Relaxed surfaces of RbTlZnSiTe4 (I222)

Miller indices refer to the conventional cell with roughly a = 8.8 Å, b = 8.7 Å, c = 6.9 Å. A slab's termination, or an adsorbate's site, needn't be the most stable one. Unless it was free, the lattice is the bulk crystal's, which may come from another functional.

A (110) slab (6 Rb, 6 Si, 24 Te, 6 Tl and 6 Zn atoms), relaxed in r2SCAN with the first 24 atoms held:
48
Lattice="6.9559 0 0 0 12.2526 0 0 0 34.275" pbc="T T F"
Te 5.101 0.144 12.971
Te 1.623 6.27 12.971
Tl 0 3.25 14.075
Rb 3.478 3.25 14.075
Rb 0 9.377 14.075
Tl 3.478 9.377 14.075
Te 1.623 0.23 15.179
Te 5.101 6.357 15.179
Si 0 0.25 17.138
Zn 3.478 0.25 17.138
Te 5.333 2.208 17.117
Zn 0 6.376 17.138
Si 3.478 6.376 17.138
Te 1.855 8.334 17.117
Te 1.855 4.418 17.158
Te 5.333 10.544 17.158
Te 1.623 0.269 19.096
Te 5.101 6.395 19.096
Rb 0 3.375 20.2
Tl 3.478 3.375 20.2
Tl 0 9.501 20.2
Rb 3.478 9.501 20.2
Te 5.101 0.355 21.304
Te 1.623 6.481 21.304
Rb 6.937 3.083 8.152
Tl 0.054 9.398 8.528
Te 5.132 0.028 9.046
Te 1.541 6.297 9.05
Si 3.512 0.12 10.985
Te 1.878 2.056 10.989
Zn 3.423 6.245 10.959
Si 6.926 6.267 11.039
Te 5.29 8.22 10.986
Zn 0.022 0.116 11.05
Te 5.299 4.325 11.05
Te 1.9 10.403 11.063
Zn 0.022 0.384 23.225
Te 1.9 2.349 23.212
Si 6.926 6.485 23.236
Te 5.299 8.426 23.225
Si 3.512 0.379 23.29
Te 5.29 4.532 23.289
Zn 3.423 6.506 23.317
Te 1.878 10.696 23.286
Te 5.132 0.471 25.229
Te 1.541 6.454 25.225
Tl 0.054 3.354 25.748
Rb 6.937 9.668 26.123

A (110) slab (3 Rb, 3 Si, 12 Te, 3 Tl and 3 Zn atoms), relaxed in r2SCAN with the first 11 atoms held:
24
Lattice="6.9559 0 0 3.478 6.1263 0 0 0 33.1708" pbc="T T F"
Te 5.101 0.144 12.971
Rb 3.478 3.25 14.075
Tl 6.956 3.25 14.075
Te 1.623 0.23 15.179
Zn 3.478 0.25 17.138
Si 6.956 0.25 17.138
Te 5.333 2.208 17.117
Te 8.811 4.418 17.158
Te 1.623 0.269 19.096
Tl 3.478 3.375 20.2
Rb 6.956 3.375 20.2
Rb 6.945 3.027 7.959
Tl 3.465 3.365 8.636
Te 5.089 0.084 8.899
Si 3.485 0.126 10.975
Zn 6.9 0.084 11.029
Te 1.77 2.095 10.969
Te 5.279 4.236 10.989
Te 5.071 0.366 21.104
Si 3.444 0.339 23.073
Zn 6.901 0.409 23.186
Te 1.864 2.317 23.16
Te 5.238 4.565 23.176
Te 5.029 0.338 25.008

A (100) slab (3 Rb, 3 Si, 12 Te, 3 Tl and 3 Zn atoms), relaxed in r2SCAN with the first 8 atoms held:
24
Lattice="6.9559 0 0 0 8.5752 0 0 0 27.4202" pbc="T T F"
Te 1.855 2.902 12.326
Te 5.101 5.673 12.326
Rb 0 0 13.71
Tl 3.478 0 13.71
Zn 0 4.288 13.71
Si 3.478 4.288 13.71
Te 5.101 2.902 15.094
Te 1.855 5.673 15.094
Te 1.58 1.353 7.939
Te 5.376 7.223 7.939
Rb 3.478 4.288 9.041
Zn 3.478 0 9.226
Si 0 0 9.35
Tl 0 4.288 9.881
Te 5.303 1.381 10.733
Te 1.653 7.194 10.733
Te 1.653 1.381 16.687
Te 5.303 7.194 16.687
Tl 0 4.288 17.539
Si 0 0 18.07
Zn 3.478 0 18.194
Rb 3.478 4.288 18.379
Te 5.376 1.353 19.482
Te 1.58 7.223 19.482

A (010) slab (3 Rb, 3 Si, 12 Te, 3 Tl and 3 Zn atoms), relaxed in r2SCAN with the first 8 atoms held:
24
Lattice="6.9559 0 0 0 8.7516 0 0 0 27.2458" pbc="T T F"
Te 5.101 2.992 12.238
Te 1.855 5.76 12.238
Tl 0 0 13.623
Rb 3.478 0 13.623
Zn 0 4.376 13.623
Si 3.478 4.376 13.623
Te 1.855 2.992 15.008
Te 5.101 5.76 15.008
Te 5.299 1.327 7.95
Te 1.657 7.425 7.95
Rb 0 4.376 9.004
Si 0 0 9.301
Zn 3.478 0 9.347
Tl 3.478 4.376 9.757
Te 1.588 1.417 10.737
Te 5.368 7.335 10.737
Te 5.368 1.417 16.508
Te 1.588 7.335 16.508
Tl 3.478 4.376 17.488
Si 0 0 17.945
Zn 3.478 0 17.899
Rb 0 4.376 18.241
Te 1.657 1.327 19.296
Te 5.299 7.425 19.296

A (130) slab (4 Rb, 4 Si, 16 Te, 4 Tl and 4 Zn atoms), relaxed in r2SCAN with the first 10 atoms held:
32
Lattice="6.9559 0 0 3.478 13.8099 0 0 0 27.5447" pbc="T T F"
Si 3.478 0.166 12.414
Zn 6.956 0.166 12.414
Te 5.333 12.23 13.301
Te 5.101 7.599 13.384
Rb 3.478 4.326 13.772
Tl 6.956 4.326 13.772
Te 5.101 1.052 14.16
Te 8.811 10.231 14.244
Si 3.478 8.485 15.131
Zn 6.956 8.485 15.131
Te 1.639 4.797 7.778
Rb 6.928 1.487 8.365
Te 5.38 7.396 8.523
Tl 3.447 2.279 8.764
Si 6.987 5.737 9.504
Zn 3.511 5.828 9.526
Te 5.375 4.028 10.534
Te 8.563 13.124 10.63
Rb 6.935 9.807 10.913
Te 1.657 6.578 11.271
Te 1.868 1.938 11.493
Tl 3.481 9.696 11.583
Te 1.539 2.083 15.879
Te 1.816 6.756 15.946
Tl 6.992 13.486 16.649
Rb 3.517 12.491 16.688
Te 5.416 4.751 16.79
Te 5.111 9.289 16.847
Si 6.987 3 17.74
Zn 3.519 3.159 17.802
Te 5.33 1.323 18.692
Te 1.633 3.759 19.458
